Relaxed crystal structures

LiAsTe2 (R-3m), relaxed in r2SCAN:
{"group": "R-3m", "cell": {"a": 4.137, "c": 20.868}, "sites": [["As", "3a", 0, 0, 0], ["Li", "3b", 0, 0, 0.5], ["Te", "6c", 0, 0, 0.254]]}

LiAsTe2 (P3m1), relaxed in r2SCAN:
{"group": "P3m1", "cell": {"a": 4.19, "c": 7.418}, "sites": [["As", "1a", 0, 0, 0], ["Te", "1b", "1/3", "2/3", 0.2363], ["Te", "1c", "2/3", "1/3", 0.7966], ["Li", "1c", "2/3", "1/3", 0.4203]]}

LiAsTe2 (Cc), relaxed in r2SCAN:
{"group": "Cc", "cell": {"a": 8.206, "b": 8.646, "c": 7.621, "beta": 124.38}, "sites": [["As", "4a", 0.0124, 0.1713, 0.276], ["Li", "4a", 0.0109, 0.6275, 0.3], ["Te", "4a", 0.2369, 0.3703, 0.2515], ["Te", "4a", 0.7205, 0.3552, 0.2084]]}

Li2As (P-62c), relaxed in r2SCAN:
{"group": "P-62c", "cell": {"a": 7.348, "c": 6.003}, "sites": [["Li", "6g", 0.2884, 0, 0], ["Li", "6h", 0.0109, 0.6326, 0.25], ["As", "2b", 0, 0, 0.25], ["As", "4f", "1/3", "2/3", 0.5351]]}

LiAsTe2 (Fd-3m), relaxed in r2SCAN:
{"group": "Fd-3m", "origin": 2, "cell": {"a": 11.792}, "sites": [["Li", "16c", 0, 0, 0], ["As", "16d", 0.5, 0.5, 0.5], ["Te", "32e", 0.2532, 0.2532, 0.2532]]}

As2Te3 (P21/c), relaxed in r2SCAN:
{"group": "P2_1/n", "cell": {"a": 13.072, "b": 10.974, "c": 4.61, "beta": 90.49}, "sites": [["As", "4e", 0.2666, 0.203, 0.9378], ["As", "4e", 0.4908, 0.3275, 0.4187], ["Te", "4e", 0.4069, 0.1224, 0.5747], ["Te", "4e", 0.3477, 0.4138, 0.0653], ["Te", "4e", 0.123, 0.297, 0.5913]]}

AsTe (C2/m), relaxed in r2SCAN:
{"group": "C2/m", "cell": {"a": 14.04, "b": 3.813, "c": 5.186, "beta": 80.13}, "sites": [["As", "4i", 0.0788, 0, 0.0742], ["Te", "4i", 0.6478, 0, 0.7429]]}

LiAs (P212121), relaxed in r2SCAN:
{"group": "P2_12_12_1", "cell": {"a": 5.999, "b": 5.307, "c": 9.355}, "sites": [["As", "4a", 0.2621, 0.0986, 0.2946], ["As", "4a", 0.4163, 0.3771, 0.1046], ["Li", "4a", 0.4245, 0.8736, 0.0544], ["Li", "4a", 0.1642, 0.6046, 0.3116]]}
